Relaxed surfaces of Se7Y4In2 (P21/m)

Miller indices refer to the conventional cell with roughly a = 7.6 Å, b = 4.1 Å, c = 23.2 Å, beta = 93.1°. A slab's termination, or an adsorbate's site, needn't be the most stable one. Unless it was free, the lattice is the bulk crystal's, which may come from another functional.

A (001) slab (4 In, 14 Se and 8 Y atoms), relaxed in r2SCAN+rVV10:
26
Lattice="4.1133 0 0 0 7.6466 0 0 0 35.3825" pbc="T T F"
Se 1.028 1.343 7.633
Se 3.085 5.269 7.708
Y 3.085 2.73 8.886
Y 1.028 6.576 8.968
Se 1.028 3.846 10.73
Se 3.085 0.296 10.789
Y 1.028 1.549 12.427
In 3.085 5.301 12.569
Se 3.085 2.643 14.05
Se 1.028 7.062 14.346
In 1.028 4.38 15.926
Y 3.085 0.531 15.958
Se 1.028 1.687 17.609
Se 3.085 5.96 17.774
Y 1.028 7.115 19.425
In 3.085 3.267 19.457
Se 3.085 0.585 21.037
Se 1.028 5.004 21.332
In 1.028 2.346 22.814
Y 3.085 6.098 22.955
Se 1.028 7.351 24.593
Se 3.085 3.801 24.653
Y 3.085 1.071 26.414
Y 1.028 4.916 26.496
Se 1.028 2.378 27.675
Se 3.085 6.303 27.749
